Relaxed crystal structures

PuNbO4 (C2/c), relaxed in r2SCAN:
{"group": "C2/c", "cell": {"a": 7.212, "b": 11.241, "c": 5.146, "beta": 130.91}, "sites": [["Pu", "4e", 0, 0.1311, 0.25], ["Nb", "4e", 0, 0.6029, 0.25], ["O", "8f", 0.151, 0.2913, 0.6598], ["O", "8f", 0.2374, 0.4692, 0.1975]]}
